Relaxed point defects in ZnSbAlTe (P3m1)

Each is one defect in a periodic cell, named by the atoms that it adds and removes. Nearby atoms may have rearranged, and its site needn't be the most stable one. Unless it was free, the lattice is the bulk crystal's, which may come from another functional.

Te in place of one Sb atom (Al48Sb47Te49Zn48, charge +1), relaxed in r2SCAN+rVV10:
192
Lattice="17.3363 0 0 8.6682 15.0137 0 0 0 21.1826" pbc="T T T"
Te 0.001 0.001 2.57
Sb 4.334 0.013 2.557
Sb 8.668 -0.001 2.569
Sb 13.002 0.013 2.557
Sb 2.18 3.747 2.558
Sb 15.152 3.748 2.557
Sb 6.503 3.753 2.568
Sb 10.832 3.754 2.567
Sb 4.334 7.506 2.569
Sb 8.668 7.498 2.565
Sb 13.002 7.505 2.568
Sb 17.336 7.506 2.566
Sb 6.515 11.249 2.557
Sb 10.825 11.248 2.557
Sb 15.169 11.26 2.565
Sb 19.505 11.26 2.564
Al 8.668 2.5 3.441
Al 6.5 6.253 3.441
Al 10.837 6.253 3.441
Al 15.174 6.259 3.442
Al 19.5 6.259 3.441
Al 13.011 10.008 3.442
Al 17.338 10.009 3.437
Al 21.666 10.01 3.441
Al 15.171 13.756 3.441
Al 19.502 13.756 3.441
Al 4.344 2.507 3.453
Al 12.99 2.505 3.453
Al 17.334 2.579 3.466
Al 8.67 9.99 3.451
Al 10.9 13.72 3.466
Al 23.774 13.721 3.467
Sb 4.337 2.506 6.14
Sb 8.667 2.502 6.133
Sb 12.996 2.502 6.14
Sb 17.335 2.487 6.143
Sb 6.502 6.254 6.133
Sb 10.835 6.253 6.133
Sb 15.167 6.253 6.131
Sb 19.504 6.255 6.131
Sb 8.67 9.999 6.139
Sb 13.002 10.007 6.131
Sb 17.336 10.008 6.128
Sb 21.673 10.007 6.13
Sb 10.824 13.767 6.143
Sb 15.169 13.763 6.13
Sb 19.503 13.763 6.131
Sb 23.85 13.766 6.144
Al 6.505 1.249 7.012
Al 10.829 1.248 7.013
Al 2.178 1.255 7.02
Al 15.157 1.255 7.02
Al 4.335 5.009 7.013
Al 8.668 5.003 7.012
Al 13.001 5.005 7.013
Al 17.336 5.008 7.003
Al 6.499 8.752 7.013
Al 10.84 8.751 7.014
Al 15.172 8.756 7.007
Al 19.503 8.758 7.006
Al 8.669 12.493 7.021
Al 13.007 12.507 7.003
Al 17.336 12.509 7.006
Al 21.666 12.507 7.002
Sb 2.162 1.246 9.71
Sb 6.499 1.247 9.705
Sb 10.83 1.247 9.706
Sb 15.166 1.246 9.71
Sb 4.332 5.002 9.706
Sb 8.664 5.001 9.708
Sb 12.999 5.001 9.707
Sb 17.334 4.997 9.698
Sb 6.498 8.753 9.706
Sb 10.836 8.752 9.707
Sb 15.167 8.754 9.701
Sb 19.503 8.754 9.7
Sb 8.667 12.506 9.711
Sb 12.996 12.511 9.698
Sb 17.334 12.51 9.7
Sb 21.673 12.511 9.697
Al 6.498 3.749 10.571
Al 10.833 3.749 10.571
Al 2.165 3.751 10.569
Al 15.167 3.751 10.569
Al 4.331 7.503 10.573
Al 8.667 7.504 10.571
Al 13.003 7.503 10.573
Al 17.336 7.502 10.561
Al 6.498 11.255 10.571
Al 10.836 11.254 10.571
Al 15.167 11.258 10.561
Al 19.503 11.258 10.56
Al 8.665 15.008 10.576
Al 13.001 15.01 10.57
Al 17.333 15.009 10.573
Al 21.665 15.009 10.57
Te 0.001 0 13.238
Te 4.334 0 13.233
Te 8.668 -0.002 13.235
Te 13.004 0 13.233
Te 2.166 3.753 13.232
Te 6.499 3.753 13.234
Te 10.838 3.753 13.234
Te 15.171 3.753 13.231
Te 8.669 7.51 13.234
Te 13.004 7.508 13.235
Te 17.337 7.507 13.223
Te 21.669 7.508 13.234
Te 6.501 11.262 13.233
Te 10.836 11.261 13.233
Te 15.169 11.261 13.224
Te 19.504 11.261 13.223
Zn 4.331 2.501 14.142
Zn 8.667 2.506 14.139
Zn 13.004 2.501 14.143
Zn 17.336 2.508 14.146
Zn 6.503 6.254 14.138
Zn 10.832 6.254 14.139
Zn 15.175 6.255 14.138
Zn 19.497 6.255 14.139
Zn 8.667 10.012 14.143
Zn 13.004 10.015 14.141
Zn 17.336 10.009 14.13
Zn 21.667 10.014 14.139
Zn 10.84 13.76 14.146
Zn 15.165 13.758 14.141
Zn 19.507 13.757 14.139
Zn 23.832 13.76 14.147
Te 4.332 2.501 16.733
Te 8.669 2.503 16.728
Te 13.005 2.501 16.733
Te 17.336 2.509 16.737
Te 6.503 6.255 16.727
Te 10.834 6.255 16.728
Te 15.169 6.258 16.726
Te 19.504 6.258 16.727
Te 8.669 10.012 16.734
Te 13.005 10.008 16.728
Te 17.337 10.008 16.718
Te 21.669 10.007 16.727
Te 10.841 13.76 16.736
Te 15.172 13.761 16.729
Te 19.502 13.76 16.727
Te 23.834 13.76 16.738
Zn 2.164 1.25 17.624
Zn 6.501 1.249 17.626
Zn 10.834 1.249 17.626
Zn 15.171 1.25 17.625
Zn 4.333 5.006 17.626
Zn 8.667 5.004 17.631
Zn 13.002 5.005 17.626
Zn 17.335 5.016 17.628
Zn 6.499 8.757 17.626
Zn 10.836 8.758 17.626
Zn 15.173 8.76 17.628
Zn 19.499 8.76 17.627
Zn 8.669 12.514 17.625
Zn 13.01 12.507 17.629
Zn 17.336 12.505 17.627
Zn 21.661 12.505 17.629
Te 2.179 1.258 20.229
Te 6.505 1.253 20.219
Te 10.832 1.252 20.218
Te 15.158 1.258 20.23
Te 4.337 5.007 20.219
Te 8.668 5.004 20.222
Te 12.999 5.007 20.219
Te 17.336 5.006 20.22
Te 6.501 8.754 20.219
Te 10.837 8.753 20.219
Te 15.171 8.759 20.219
Te 19.502 8.759 20.219
Te 8.67 12.497 20.23
Te 13.003 12.511 20.22
Te 17.338 12.511 20.219
Te 21.671 12.511 20.22
Zn 0 -0.001 21.008
Zn 6.503 3.756 21.144
Zn 10.83 3.754 21.143
Zn 15.168 3.774 21.133
Zn 19.503 3.773 21.133
Zn 8.668 7.502 21.142
Zn 13.006 7.509 21.144
Zn 17.335 7.508 21.143
Zn 21.666 7.509 21.145
Zn 10.852 11.249 21.133
Zn 23.821 11.249 21.133
Zn 15.17 11.262 21.142
Zn 19.503 11.26 21.141
Zn 13.019 15.004 21.133
Zn 17.336 15.009 21.145
Zn 21.653 15.004 21.132

Al in place of one Zn atom (Al49Sb48Te48Zn47, charge +1), relaxed in r2SCAN+rVV10:
192
Lattice="17.3363 0 0 8.6682 15.0137 0 0 0 21.1826" pbc="T T T"
Sb -0.001 0.002 2.595
Sb 4.342 0.007 2.582
Sb 8.668 0.004 2.574
Sb 12.992 0.006 2.584
Sb 2.173 3.763 2.584
Sb 6.502 3.757 2.573
Sb 10.831 3.756 2.574
Sb 15.159 3.762 2.584
Sb 4.336 7.507 2.575
Sb 8.668 7.504 2.575
Sb 12.999 7.506 2.575
Sb 17.335 7.512 2.581
Sb 6.501 11.251 2.583
Sb 10.837 11.252 2.584
Sb 15.171 11.262 2.578
Sb 19.502 11.261 2.578
Al 8.667 2.503 3.447
Al 17.334 2.536 3.445
Al 6.501 6.257 3.449
Al 10.835 6.256 3.448
Al 10.863 13.747 3.446
Al 23.809 13.747 3.445
Al 15.178 13.759 3.45
Al 4.341 2.509 3.451
Al 12.993 2.509 3.452
Al 15.169 6.268 3.452
Al 19.503 6.269 3.451
Al 8.669 10 3.452
Al 13.013 10.004 3.45
Al 17.337 10.012 3.453
Al 21.662 10.004 3.45
Al 19.494 13.758 3.451
Sb 4.334 2.505 6.142
Sb 8.667 2.504 6.14
Sb 12.998 2.505 6.143
Sb 17.334 2.498 6.135
Sb 6.501 6.256 6.142
Sb 10.834 6.255 6.141
Sb 15.168 6.257 6.143
Sb 19.503 6.257 6.142
Sb 8.668 10.006 6.143
Sb 13.002 10.009 6.142
Sb 17.336 10.01 6.146
Sb 21.67 10.009 6.142
Sb 10.829 13.766 6.136
Sb 15.17 13.764 6.142
Sb 19.503 13.764 6.142
Sb 23.841 13.766 6.135
Al 2.169 1.253 7.013
Al 6.503 1.251 7.016
Al 10.832 1.252 7.017
Al 15.164 1.253 7.013
Al 4.334 5.007 7.017
Al 8.668 5.005 7.019
Al 13.001 5.008 7.018
Al 17.336 5.005 7.011
Al 6.499 8.756 7.017
Al 10.837 8.755 7.017
Al 15.17 8.759 7.019
Al 19.503 8.759 7.019
Al 8.667 12.507 7.013
Al 13.002 12.511 7.01
Al 17.337 12.512 7.019
Al 21.67 12.511 7.01
Sb 2.163 1.249 9.708
Sb 6.5 1.25 9.711
Sb 15.163 1.249 9.707
Sb 10.829 1.251 9.712
Sb 4.334 5.003 9.712
Sb 8.663 5.002 9.717
Sb 12.996 5.004 9.713
Sb 17.332 4.999 9.707
Sb 6.497 8.754 9.712
Sb 10.831 8.754 9.712
Sb 15.164 8.755 9.713
Sb 19.502 8.754 9.713
Sb 8.663 12.508 9.707
Sb 12.996 12.51 9.707
Sb 17.331 12.511 9.713
Sb 21.666 12.51 9.707
Al 6.498 3.749 10.579
Al 2.166 3.752 10.571
Al 10.832 3.751 10.579
Al 15.164 3.751 10.57
Al 4.332 7.503 10.58
Al 8.664 7.505 10.578
Al 12.999 7.505 10.579
Al 17.334 7.503 10.571
Al 10.831 11.256 10.571
Al 15.165 11.258 10.573
Al 19.5 11.257 10.571
Al 23.833 11.256 10.571
Al 13 15.012 10.57
Al 17.334 15.012 10.58
Al 21.665 15.011 10.571
Al 26 15.011 10.568
Te 0 0.002 13.233
Te 4.336 0.003 13.236
Te 8.669 0.001 13.244
Te 13 0.003 13.236
Te 2.168 3.756 13.236
Te 6.498 3.753 13.245
Te 10.837 3.753 13.245
Te 15.166 3.756 13.236
Te 4.334 7.507 13.243
Te 8.668 7.511 13.244
Te 13.001 7.508 13.242
Te 17.336 7.509 13.235
Te 6.5 11.259 13.236
Te 10.835 11.258 13.236
Te 15.169 11.262 13.236
Te 19.503 11.262 13.235
Zn 17.334 2.507 14.122
Zn 15.174 6.257 14.142
Zn 19.496 6.256 14.147
Zn 8.667 10.014 14.15
Zn 13.003 10.015 14.147
Zn 17.335 10.011 14.144
Zn 21.666 10.014 14.145
Zn 10.838 13.761 14.12
Zn 15.165 13.76 14.146
Zn 19.507 13.758 14.146
Zn 23.833 13.762 14.122
Zn 4.329 2.502 14.15
Zn 8.667 2.507 14.151
Zn 13.004 2.501 14.151
Zn 6.505 6.253 14.151
Zn 10.83 6.255 14.151
Te 4.324 2.499 16.744
Te 8.668 2.505 16.739
Te 13.009 2.498 16.745
Te 17.334 2.519 16.72
Te 6.501 6.255 16.739
Te 10.832 6.255 16.74
Te 15.164 6.262 16.731
Te 19.504 6.258 16.735
Te 8.667 10.019 16.744
Te 13.001 10.009 16.736
Te 17.336 10.01 16.73
Te 21.669 10.005 16.733
Te 10.847 13.757 16.719
Te 15.172 13.766 16.735
Te 19.502 13.764 16.735
Te 23.825 13.756 16.72
Zn 2.146 1.242 17.59
Zn 10.832 1.249 17.633
Zn 15.185 1.24 17.592
Zn 6.5 1.251 17.632
Zn 4.331 5.008 17.633
Zn 8.665 5.005 17.64
Zn 13.002 5.007 17.63
Zn 17.33 5.026 17.628
Zn 6.497 8.758 17.632
Zn 10.836 8.759 17.633
Zn 15.172 8.762 17.633
Zn 19.497 8.761 17.633
Zn 8.668 12.533 17.59
Zn 13.017 12.505 17.63
Zn 17.336 12.508 17.632
Zn 21.653 12.501 17.63
Te 2.165 1.257 20.217
Te 6.497 1.257 20.223
Te 10.839 1.252 20.224
Te 15.169 1.255 20.218
Te 4.328 5.003 20.224
Te 8.668 5.006 20.228
Te 12.999 5.002 20.222
Te 17.329 5.019 20.22
Te 6.504 8.76 20.223
Te 10.833 8.763 20.224
Te 15.168 8.763 20.223
Te 19.503 8.761 20.223
Te 8.67 12.512 20.217
Te 13.007 12.513 20.22
Te 17.338 12.514 20.222
Te 21.667 12.511 20.22
Al -0.001 0.002 21.121
Zn 6.499 3.761 21.154
Zn 10.828 3.753 21.154
Zn 15.169 3.803 21.17
Zn 19.484 3.806 21.17
Zn 8.668 7.503 21.154
Zn 13.006 7.511 21.153
Zn 17.332 7.525 21.161
Zn 21.664 7.51 21.153
Zn 10.88 11.248 21.17
Zn 23.798 11.244 21.168
Zn 15.178 11.263 21.157
Zn 19.496 11.259 21.157
Zn 13.033 14.991 21.167
Zn 17.334 15.01 21.153
Zn 21.637 14.986 21.17

Zn in place of one Al atom (Al47Sb48Te48Zn49, charge -1), relaxed in r2SCAN+rVV10:
192
Lattice="17.3363 0 0 8.6682 15.0137 0 0 0 21.1826" pbc="T T T"
Sb 0 0 2.572
Sb 4.332 0 2.571
Sb 8.668 0 2.569
Sb 13.004 -0.001 2.571
Sb 2.165 3.753 2.571
Sb 6.502 3.755 2.567
Sb 10.834 3.755 2.567
Sb 15.171 3.753 2.571
Sb 4.334 7.508 2.569
Sb 8.668 7.506 2.567
Sb 13.003 7.507 2.569
Sb 17.336 7.507 2.572
Sb 6.502 11.263 2.571
Sb 10.835 11.263 2.571
Sb 15.169 11.261 2.571
Sb 19.503 11.261 2.571
Al 4.336 2.504 3.441
Al 8.669 2.503 3.439
Al 13.001 2.503 3.441
Al 6.502 6.256 3.44
Al 10.836 6.256 3.44
Al 15.169 6.254 3.444
Al 19.505 6.255 3.443
Al 8.669 10.008 3.442
Al 13.001 10.009 3.443
Al 17.337 10.009 3.442
Al 21.672 10.01 3.443
Al 15.168 13.764 3.443
Al 19.504 13.764 3.443
Al 17.337 2.5 3.456
Al 10.834 13.764 3.456
Al 23.84 13.764 3.456
Sb 4.334 2.503 6.129
Sb 8.667 2.504 6.131
Sb 13.002 2.503 6.129
Sb 17.337 2.491 6.146
Sb 6.502 6.258 6.132
Sb 10.836 6.256 6.132
Sb 15.172 6.253 6.137
Sb 19.503 6.255 6.136
Sb 8.668 10.013 6.13
Sb 13.001 10.012 6.136
Sb 17.336 10.01 6.136
Sb 21.671 10.015 6.136
Sb 10.825 13.77 6.146
Sb 15.165 13.762 6.136
Sb 19.504 13.764 6.136
Sb 23.846 13.77 6.146
Al 2.177 1.256 7.047
Al 6.501 1.254 7.007
Al 10.835 1.256 7.008
Al 15.161 1.257 7.047
Al 4.338 5.003 7.008
Al 8.669 5.006 7.006
Al 13.001 5.002 7.009
Al 17.338 4.995 7.014
Al 6.504 8.759 7.008
Al 10.832 8.757 7.008
Al 15.167 8.756 7.008
Al 19.507 8.758 7.008
Al 8.667 12.503 7.048
Al 12.993 12.516 7.014
Al 17.336 12.514 7.008
Al 21.677 12.519 7.015
Sb 2.133 1.23 9.715
Sb 15.202 1.23 9.715
Sb 6.503 1.25 9.702
Sb 10.828 1.251 9.702
Sb 4.335 5.01 9.701
Sb 8.667 5.009 9.701
Sb 13.003 5.006 9.703
Sb 17.339 4.989 9.707
Sb 6.497 8.76 9.702
Sb 10.839 8.758 9.701
Sb 15.169 8.755 9.704
Sb 19.501 8.761 9.705
Sb 12.987 12.518 9.706
Sb 17.331 12.511 9.705
Sb 21.676 12.523 9.708
Sb 8.666 12.552 9.715
Zn -0.001 0 10.549
Al 4.312 0.023 10.541
Al 13.021 0.027 10.543
Al 2.18 3.721 10.542
Al 15.162 3.72 10.542
Al 6.529 11.271 10.542
Al 10.8 11.268 10.542
Al 8.666 0.003 10.565
Al 6.501 3.754 10.558
Al 10.835 3.754 10.559
Al 4.337 7.507 10.563
Al 8.668 7.511 10.556
Al 12.998 7.503 10.563
Al 17.337 7.493 10.557
Al 15.156 11.263 10.557
Al 19.51 11.268 10.559
Te 0.001 0 13.203
Te 4.324 -0.001 13.212
Te 8.668 0.001 13.23
Te 13.015 -0.001 13.214
Te 15.179 3.745 13.213
Te 19.496 3.744 13.212
Te 6.503 3.755 13.224
Te 10.835 3.756 13.225
Te 8.668 7.511 13.222
Te 13.004 7.508 13.229
Te 17.337 7.505 13.223
Te 21.67 7.509 13.228
Te 10.832 11.274 13.213
Te 15.167 11.262 13.222
Te 19.506 11.263 13.224
Te 23.84 11.275 13.213
Zn 4.325 2.499 14.117
Zn 8.668 2.508 14.135
Zn 13.011 2.499 14.117
Zn 17.336 2.451 14.126
Zn 15.17 6.237 14.122
Zn 19.503 6.237 14.121
Zn 6.505 6.256 14.129
Zn 10.83 6.258 14.131
Zn 8.667 10.023 14.116
Zn 12.985 10.019 14.122
Zn 17.336 10.009 14.121
Zn 21.686 10.02 14.123
Zn 10.793 13.79 14.124
Zn 15.153 13.771 14.122
Zn 19.519 13.773 14.122
Zn 23.881 13.79 14.127
Te 4.333 2.502 16.712
Te 8.669 2.505 16.725
Te 13.005 2.502 16.713
Te 17.338 2.508 16.724
Te 6.502 6.257 16.721
Te 10.835 6.258 16.722
Te 15.17 6.256 16.716
Te 19.504 6.256 16.716
Te 8.669 10.014 16.712
Te 13.002 10.011 16.716
Te 17.337 10.009 16.715
Te 21.671 10.01 16.717
Te 10.84 13.762 16.723
Te 15.17 13.763 16.717
Te 19.504 13.764 16.717
Te 23.834 13.762 16.725
Zn 2.164 1.249 17.626
Zn 15.173 1.25 17.627
Zn 6.495 1.253 17.625
Zn 10.841 1.253 17.625
Zn 4.332 5.001 17.624
Zn 8.668 5.008 17.63
Zn 13.003 5.001 17.624
Zn 17.336 5.001 17.628
Zn 6.505 8.763 17.625
Zn 10.83 8.764 17.625
Zn 15.168 8.758 17.625
Zn 19.503 8.759 17.626
Zn 8.668 12.518 17.626
Zn 12.998 12.516 17.628
Zn 17.336 12.511 17.625
Zn 21.672 12.515 17.628
Te 2.167 1.252 20.22
Te 6.499 1.252 20.218
Te 10.837 1.252 20.218
Te 15.17 1.252 20.22
Te 4.333 5.005 20.217
Te 8.669 5.006 20.22
Te 13.004 5.005 20.217
Te 17.337 5.007 20.218
Te 6.502 8.761 20.217
Te 10.835 8.761 20.218
Te 15.171 8.76 20.218
Te 19.503 8.76 20.219
Te 8.669 12.513 20.219
Te 13.004 12.512 20.218
Te 17.337 12.511 20.218
Te 21.67 12.512 20.218
Zn 0 0.001 21.149
Zn 8.667 0.001 21.145
Zn 6.502 3.757 21.145
Zn 10.833 3.756 21.145
Zn 15.173 3.754 21.148
Zn 19.499 3.754 21.148
Zn 4.334 7.507 21.145
Zn 8.668 7.505 21.145
Zn 13.001 7.507 21.145
Zn 17.336 7.503 21.147
Zn 10.835 11.267 21.148
Zn 15.166 11.264 21.147
Zn 19.506 11.264 21.147
Zn 23.836 11.267 21.148
Zn 12.998 15.01 21.148
Zn 21.673 15.01 21.148

Sb in place of one Te atom (Al48Sb49Te47Zn48, charge -1), relaxed in r2SCAN+rVV10:
192
Lattice="17.3363 0 0 8.6682 15.0137 0 0 0 21.1826" pbc="T T T"
Sb 0 0.001 2.572
Sb 4.335 0 2.571
Sb 8.668 0.002 2.574
Sb 13.001 0.001 2.571
Sb 2.167 3.756 2.571
Sb 6.503 3.756 2.569
Sb 10.833 3.756 2.569
Sb 15.169 3.756 2.571
Sb 4.334 7.508 2.573
Sb 8.668 7.506 2.569
Sb 13.002 7.508 2.573
Sb 17.336 7.509 2.579
Sb 10.836 11.262 2.571
Sb 15.17 11.262 2.579
Sb 19.503 11.261 2.58
Sb 23.836 11.262 2.571
Al 4.336 2.504 3.437
Al 8.669 2.504 3.442
Al 13.001 2.504 3.437
Al 17.337 2.503 3.443
Al 6.502 6.256 3.444
Al 10.835 6.256 3.444
Al 15.169 6.255 3.447
Al 19.505 6.255 3.446
Al 8.669 10.007 3.437
Al 13.002 10.009 3.446
Al 21.672 10.009 3.446
Al 10.835 13.763 3.445
Al 15.169 13.765 3.446
Al 19.504 13.765 3.446
Al 23.838 13.764 3.444
Al 17.337 10.01 3.452
Sb 4.339 2.506 6.127
Sb 8.668 2.504 6.136
Sb 12.998 2.506 6.127
Sb 17.337 2.503 6.135
Sb 6.502 6.259 6.138
Sb 10.836 6.258 6.138
Sb 15.17 6.256 6.142
Sb 19.503 6.256 6.141
Sb 8.668 10.006 6.127
Sb 13.002 10.012 6.141
Sb 17.336 10.01 6.146
Sb 21.671 10.014 6.141
Sb 10.833 13.766 6.137
Sb 15.168 13.764 6.141
Sb 19.504 13.765 6.141
Sb 23.84 13.767 6.136
Al 2.175 1.257 7.015
Al 6.501 1.253 7.015
Al 10.836 1.254 7.015
Al 15.163 1.258 7.014
Al 4.337 5.004 7.015
Al 8.669 5.006 7.013
Al 13.002 5.004 7.016
Al 17.337 5.001 7.02
Al 6.503 8.76 7.016
Al 10.834 8.759 7.015
Al 15.167 8.757 7.017
Al 19.507 8.758 7.017
Al 8.668 12.504 7.015
Al 12.998 12.515 7.02
Al 17.336 12.514 7.017
Al 21.675 12.516 7.02
Sb 2.161 1.248 9.696
Sb 6.497 1.249 9.709
Sb 15.176 1.249 9.695
Sb 10.839 1.25 9.709
Sb 4.332 5.003 9.708
Sb 8.665 5.006 9.706
Sb 13.004 5.002 9.708
Sb 17.337 4.998 9.715
Sb 6.5 8.764 9.709
Sb 10.833 8.764 9.709
Sb 15.164 8.755 9.712
Sb 19.504 8.759 9.712
Sb 8.665 12.522 9.695
Sb 12.994 12.515 9.714
Sb 17.331 12.513 9.712
Sb 21.673 12.517 9.714
Al 0 0.001 10.624
Al 4.324 0.007 10.583
Al 8.668 0.003 10.574
Al 13.012 0.009 10.584
Al 2.171 3.741 10.583
Al 15.167 3.741 10.583
Al 6.501 3.751 10.571
Al 10.834 3.754 10.57
Al 4.338 7.505 10.575
Al 8.667 7.508 10.57
Al 12.995 7.503 10.575
Al 17.335 7.502 10.572
Al 6.511 11.266 10.583
Al 10.82 11.266 10.584
Al 15.161 11.26 10.573
Al 19.505 11.264 10.572
Sb 0.001 0 13.225
Te 8.668 0.004 13.236
Te 6.505 3.754 13.233
Te 10.835 3.756 13.233
Te 15.177 3.761 13.24
Te 19.501 3.761 13.239
Te 4.336 7.508 13.237
Te 8.668 7.507 13.233
Te 13.002 7.508 13.237
Te 17.339 7.508 13.236
Te 10.84 11.264 13.241
Te 15.167 11.26 13.237
Te 19.503 11.263 13.236
Te 23.829 11.264 13.24
Te 13.009 15.008 13.239
Te 21.666 15.011 13.241
Zn 17.337 2.402 14.103
Zn 4.326 2.496 14.126
Zn 8.67 2.509 14.144
Zn 13.014 2.502 14.128
Zn 15.169 6.247 14.139
Zn 19.505 6.244 14.141
Zn 6.507 6.253 14.142
Zn 10.829 6.256 14.142
Zn 8.663 10.021 14.128
Zn 12.986 10.014 14.14
Zn 17.335 10.01 14.141
Zn 21.679 10.015 14.142
Zn 10.75 13.816 14.104
Zn 15.162 13.767 14.141
Zn 19.511 13.772 14.141
Zn 23.923 13.816 14.102
Te 4.327 2.498 16.722
Te 8.67 2.506 16.734
Te 13.013 2.5 16.723
Te 17.338 2.519 16.719
Te 6.502 6.256 16.732
Te 10.835 6.259 16.732
Te 15.172 6.257 16.732
Te 19.503 6.254 16.734
Te 8.666 10.023 16.723
Te 13.001 10.013 16.733
Te 17.337 10.011 16.733
Te 21.671 10.012 16.735
Te 10.85 13.755 16.719
Te 15.169 13.764 16.734
Te 19.505 13.766 16.734
Te 23.823 13.758 16.718
Zn 2.145 1.238 17.621
Zn 15.191 1.241 17.622
Zn 6.492 1.257 17.628
Zn 10.845 1.258 17.629
Zn 4.333 4.994 17.628
Zn 8.668 5.008 17.634
Zn 13.003 4.998 17.627
Zn 17.335 4.991 17.637
Zn 6.508 8.764 17.628
Zn 10.824 8.766 17.628
Zn 15.165 8.757 17.631
Zn 19.506 8.756 17.632
Zn 8.666 12.54 17.622
Zn 12.991 12.52 17.637
Zn 17.337 12.517 17.631
Zn 21.681 12.521 17.636
Te 2.166 1.252 20.219
Te 6.5 1.252 20.222
Te 10.837 1.253 20.223
Te 15.172 1.252 20.22
Te 4.334 5.005 20.222
Te 8.668 5.006 20.223
Te 13.003 5.006 20.221
Te 17.337 5.009 20.229
Te 6.502 8.761 20.222
Te 10.835 8.761 20.223
Te 15.17 8.761 20.225
Te 19.503 8.76 20.225
Te 8.668 12.515 20.22
Te 13.006 12.511 20.229
Te 17.337 12.512 20.225
Te 21.668 12.511 20.229
Zn 0 0.001 21.148
Zn 8.667 0.002 21.148
Zn 13.008 -0.001 21.147
Zn 6.502 3.757 21.146
Zn 10.833 3.757 21.146
Zn 15.173 3.752 21.146
Zn 19.498 3.751 21.146
Zn 4.334 7.507 21.148
Zn 8.667 7.505 21.146
Zn 13.001 7.507 21.148
Zn 10.833 11.269 21.147
Zn 23.839 11.269 21.147
Zn 12.995 15.012 21.147
Zn 17.335 7.504 21.154
Zn 15.167 11.264 21.154
Zn 19.505 11.263 21.154
